Relaxed structures from a DFT study of SiH2N(C(CH3)(NCH3))(CH3) adsorbed on Si-terminated CoSi2(111)

They can include metastable forms and reference structures, such as a clean host or a free molecule. Learned potentials proposed many of the starting structures, and made any amorphous part.

A slab (C4Co36H11N2Si73), relaxed in rev-vdW-DF2 with the first 54 atoms held:
126
Lattice="11.3475 0 0 -5.6737 9.8272 0 0 0 27.5" pbc="T T F"
Si 0 2.184 6
Si 3.783 2.184 6
Si 7.565 2.184 6
Si -1.891 5.46 6
Si 1.891 5.46 6
Si 5.674 5.46 6
Si -3.782 8.735 6
Si 0 8.735 6
Si 3.783 8.735 6
Co 1.891 1.092 6.772
Co 5.674 1.092 6.772
Co 9.456 1.092 6.772
Co 0 4.368 6.772
Co 3.783 4.368 6.772
Co 7.565 4.368 6.772
Co -1.891 7.643 6.772
Co 1.891 7.643 6.772
Co 5.674 7.643 6.772
Si 0 0 7.544
Si 3.783 0 7.544
Si 7.565 0 7.544
Si -1.891 3.276 7.544
Si 1.891 3.276 7.544
Si 5.674 3.276 7.544
Si -3.783 6.552 7.544
Si 0 6.552 7.544
Si 3.783 6.552 7.544
Si 1.891 1.092 9.088
Si 5.674 1.092 9.088
Si 9.456 1.092 9.088
Si 0 4.368 9.088
Si 3.783 4.368 9.088
Si 7.565 4.368 9.088
Si -1.891 7.643 9.088
Si 1.891 7.643 9.088
Si 5.674 7.643 9.088
Co 0 0 9.861
Co 3.783 0 9.861
Co 7.565 0 9.861
Co -1.891 3.276 9.861
Co 1.891 3.276 9.861
Co 5.674 3.276 9.861
Co -3.783 6.552 9.861
Co 0 6.552 9.861
Co 3.783 6.552 9.861
Si 0 2.184 10.633
Si 3.783 2.184 10.633
Si 7.565 2.184 10.633
Si -1.891 5.46 10.633
Si 1.891 5.46 10.633
Si 5.674 5.46 10.633
Si -3.782 8.735 10.633
Si 0 8.735 10.633
Si 3.783 8.735 10.633
Si -1.861 3.276 12.193
Si 1.923 3.253 12.188
Si 5.702 3.253 12.188
Si -3.755 6.538 12.188
Si 0.029 6.539 12.191
Si 3.813 6.536 12.189
Si -5.636 9.804 12.195
Si -1.867 9.803 12.186
Si 1.909 9.806 12.195
Co 0.027 2.168 12.927
Co 3.808 2.159 12.941
Co 7.597 2.17 12.934
Co 1.92 5.442 12.925
Co 5.699 5.439 12.933
Co -1.866 5.471 12.949
Co 3.808 8.722 12.937
Co -3.75 8.709 12.956
Co 0.011 8.712 12.957
Si 1.916 1.074 13.71
Si 5.693 1.077 13.697
Si 9.482 1.081 13.707
Si 3.804 4.349 13.693
Si 0.019 4.356 13.695
Si 7.589 4.359 13.703
Si 1.908 7.631 13.703
Si 5.696 7.629 13.709
Si -1.872 7.646 13.782
Si 0.025 2.169 15.237
Si 7.6 2.182 15.243
Si 1.927 5.447 15.223
Si 5.68 5.444 15.235
Si 3.808 2.168 15.267
Si -1.876 5.483 15.257
Si -3.754 8.727 15.279
Si -0.006 8.739 15.286
Si 3.803 8.724 15.252
Co 1.92 1.078 16.011
Co 5.702 1.091 15.983
Co 9.485 1.086 16.016
Co 0.007 4.364 15.991
Co 3.797 4.364 15.995
Co 7.599 4.371 16.007
Co 1.902 7.633 16.001
Co 5.689 7.633 16.011
Co -1.875 7.678 16.219
Si 1.889 3.282 16.641
Si 0.056 6.511 16.623
Si 0.021 0.002 16.686
Si 7.593 0.001 16.658
Si -1.872 3.266 16.677
Si 5.702 3.284 16.654
Si 3.791 6.547 16.693
Si 7.524 6.519 16.662
Si 3.78 0.066 16.883
Si -1.945 7.413 18.473
N 4.083 0.43 18.717
H 4.185 2.572 18.842
H 2.566 1.838 18.958
H -1.731 6.042 19.051
C 3.618 1.712 19.247
H -3.091 8.027 19.233
N -0.546 8.299 19.313
C -0.618 9.622 19.402
H 1.531 7.866 19.472
H 0.429 6.497 19.721
C 0.569 7.567 19.916
H 7.058 0.2 20.015
H 5.998 1.626 20.035
C 6.04 0.553 20.243
H 3.679 1.719 20.344
H 0.599 7.724 21.006
H 5.869 0.383 21.318

A slab (C4Co36H11N2Si73), relaxed in rev-vdW-DF2 with the first 54 atoms held:
126
Lattice="11.3475 0 0 -5.6737 9.8272 0 0 0 27.5" pbc="T T F"
Si 0 2.184 6
Si 3.783 2.184 6
Si 7.565 2.184 6
Si -1.891 5.46 6
Si 1.891 5.46 6
Si 5.674 5.46 6
Si -3.782 8.735 6
Si 0 8.735 6
Si 3.783 8.735 6
Co 1.891 1.092 6.772
Co 5.674 1.092 6.772
Co 9.456 1.092 6.772
Co 0 4.368 6.772
Co 3.783 4.368 6.772
Co 7.565 4.368 6.772
Co -1.891 7.643 6.772
Co 1.891 7.643 6.772
Co 5.674 7.643 6.772
Si 0 0 7.544
Si 3.783 0 7.544
Si 7.565 0 7.544
Si -1.891 3.276 7.544
Si 1.891 3.276 7.544
Si 5.674 3.276 7.544
Si -3.783 6.552 7.544
Si 0 6.552 7.544
Si 3.783 6.552 7.544
Si 1.891 1.092 9.088
Si 5.674 1.092 9.088
Si 9.456 1.092 9.088
Si 0 4.368 9.088
Si 3.783 4.368 9.088
Si 7.565 4.368 9.088
Si -1.891 7.643 9.088
Si 1.891 7.643 9.088
Si 5.674 7.643 9.088
Co 0 0 9.861
Co 3.783 0 9.861
Co 7.565 0 9.861
Co -1.891 3.276 9.861
Co 1.891 3.276 9.861
Co 5.674 3.276 9.861
Co -3.783 6.552 9.861
Co 0 6.552 9.861
Co 3.783 6.552 9.861
Si 0 2.184 10.633
Si 3.783 2.184 10.633
Si 7.565 2.184 10.633
Si -1.891 5.46 10.633
Si 1.891 5.46 10.633
Si 5.674 5.46 10.633
Si -3.782 8.735 10.633
Si 0 8.735 10.633
Si 3.783 8.735 10.633
Si 1.928 3.255 12.189
Si 5.69 3.258 12.187
Si 9.458 3.267 12.195
Si -3.763 6.54 12.18
Si 3.804 6.54 12.181
Si 0.022 6.561 12.192
Si -5.646 9.811 12.187
Si -1.871 9.815 12.187
Si 1.9 9.813 12.193
Co 0.019 2.174 12.916
Co 1.914 5.447 12.923
Co 5.692 5.446 12.925
Co -1.872 5.467 12.939
Co -3.757 8.714 12.939
Co 3.803 8.724 12.925
Co 3.821 2.158 12.966
Co 7.559 2.161 12.968
Co 0.006 8.746 12.983
Si 1.907 1.078 13.696
Si 9.472 1.082 13.698
Si 0.014 4.36 13.683
Si 3.802 4.356 13.699
Si 7.578 4.363 13.701
Si 1.906 7.636 13.698
Si 5.686 7.63 13.699
Si 5.684 1.085 13.81
Si -1.88 7.644 13.755
Si 0.011 2.174 15.217
Si -1.887 5.485 15.24
Si 1.925 5.452 15.216
Si 5.672 5.462 15.219
Si -3.806 8.71 15.232
Si 3.809 8.721 15.225
Si 3.8 2.174 15.272
Si 7.556 2.173 15.282
Si -0.016 8.756 15.293
Co 1.896 1.077 15.994
Co 9.476 1.095 16.002
Co -0.004 4.367 15.982
Co 3.79 4.359 16.01
Co 7.597 4.378 16.003
Co 1.888 7.643 15.998
Co 5.674 7.634 16.016
Co 5.678 1.097 16.247
Co -1.891 7.67 16.174
Si 1.861 3.283 16.628
Si 0.048 6.503 16.601
Si 1.989 9.798 16.631
Si 0.003 0.005 16.685
Si 3.685 0.007 16.736
Si -1.872 3.272 16.667
Si 5.713 3.377 16.663
Si 7.514 6.519 16.682
Si 3.778 6.55 16.698
N 4.674 0.636 18.196
H 3.41 2.314 18.391
Si -1.899 7.607 18.415
C -0.105 9.698 18.946
C 4.113 1.742 19.005
N -0.327 8.412 19.098
H -1.785 6.312 19.167
H -2.912 8.425 19.18
H 6.847 1.569 19.3
H 4.898 2.427 19.356
H 1.646 7.689 19.41
H 7.608 -0.001 19.628
C 6.668 0.564 19.698
H 0.337 6.543 19.773
C 0.64 7.593 19.844
H 3.566 1.32 19.865
H 6.403 0.634 20.768
H 0.656 7.889 20.904

A slab (C4Co36H11N2Si73), relaxed in rev-vdW-DF2 with the first 54 atoms held:
126
Lattice="11.3475 0 0 -5.6737 9.8272 0 0 0 27.5" pbc="T T F"
Si 0 2.184 6
Si 3.783 2.184 6
Si 7.565 2.184 6
Si -1.891 5.46 6
Si 1.891 5.46 6
Si 5.674 5.46 6
Si -3.782 8.735 6
Si 0 8.735 6
Si 3.783 8.735 6
Co 1.891 1.092 6.772
Co 5.674 1.092 6.772
Co 9.456 1.092 6.772
Co 0 4.368 6.772
Co 3.783 4.368 6.772
Co 7.565 4.368 6.772
Co -1.891 7.643 6.772
Co 1.891 7.643 6.772
Co 5.674 7.643 6.772
Si 0 0 7.544
Si 3.783 0 7.544
Si 7.565 0 7.544
Si -1.891 3.276 7.544
Si 1.891 3.276 7.544
Si 5.674 3.276 7.544
Si -3.783 6.552 7.544
Si 0 6.552 7.544
Si 3.783 6.552 7.544
Si 1.891 1.092 9.088
Si 5.674 1.092 9.088
Si 9.456 1.092 9.088
Si 0 4.368 9.088
Si 3.783 4.368 9.088
Si 7.565 4.368 9.088
Si -1.891 7.643 9.088
Si 1.891 7.643 9.088
Si 5.674 7.643 9.088
Co 0 0 9.861
Co 3.783 0 9.861
Co 7.565 0 9.861
Co -1.891 3.276 9.861
Co 1.891 3.276 9.861
Co 5.674 3.276 9.861
Co -3.783 6.552 9.861
Co 0 6.552 9.861
Co 3.783 6.552 9.861
Si 0 2.184 10.633
Si 3.783 2.184 10.633
Si 7.565 2.184 10.633
Si -1.891 5.46 10.633
Si 1.891 5.46 10.633
Si 5.674 5.46 10.633
Si -3.782 8.735 10.633
Si 0 8.735 10.633
Si 3.783 8.735 10.633
Si -1.858 3.259 12.183
Si 1.924 3.265 12.188
Si 5.696 3.263 12.192
Si -3.765 6.545 12.187
Si 0.043 6.533 12.19
Si 3.805 6.532 12.188
Si -5.655 9.802 12.194
Si -1.849 9.817 12.197
Si 1.922 9.804 12.191
Co 0.026 2.159 12.935
Co 7.598 2.168 12.918
Co 5.691 5.449 12.937
Co -1.873 5.453 12.914
Co -3.752 8.732 12.932
Co 0.042 8.711 12.95
Co 3.811 2.175 12.953
Co 1.929 5.447 12.97
Co 3.794 8.709 12.958
Si 1.913 1.093 13.717
Si 5.701 1.08 13.701
Si 9.476 1.072 13.708
Si 0.021 4.355 13.661
Si 7.582 4.354 13.681
Si -1.87 7.637 13.697
Si 5.694 7.634 13.699
Si 3.811 4.357 13.755
Si 1.917 7.617 13.774
Si 7.609 2.167 15.211
Si -1.908 5.459 15.205
Si 5.706 5.458 15.246
Si -3.759 8.76 15.24
Si -0.007 2.166 15.254
Si 3.794 2.192 15.282
Si 1.934 5.414 15.288
Si 0.037 8.709 15.261
Si 3.781 8.721 15.279
Co -0.027 4.36 15.923
Co 1.901 1.127 16.028
Co 5.7 1.064 16.001
Co 9.458 1.067 16.023
Co 7.587 4.361 15.987
Co -1.882 7.651 16.002
Co 5.707 7.657 15.995
Co 3.849 4.362 16.146
Co 1.907 7.585 16.187
Si 5.762 3.226 16.573
Si -0.061 6.509 16.617
Si 0.023 0.005 16.693
Si 3.781 0.004 16.679
Si 7.571 0.015 16.692
Si -1.887 3.269 16.686
Si -3.763 6.551 16.669
Si 3.899 6.559 16.709
Si 1.847 3.321 16.771
C 3.507 4.532 18.225
N 2.166 4.026 18.348
Si 1.983 7.123 18.423
N 3.578 6.11 18.518
H 4.389 2.731 18.973
H 5.507 4.111 19.075
C 4.455 3.81 19.181
H 0.94 6.366 19.193
H 5.552 6.203 19.326
H 2.354 8.25 19.343
H 0.489 3.535 19.477
C 4.545 6.589 19.536
H 4.596 7.685 19.482
C 1.57 3.682 19.631
H 1.988 2.756 20.066
H 4.162 3.961 20.235
H 1.696 4.5 20.358
H 4.229 6.294 20.546
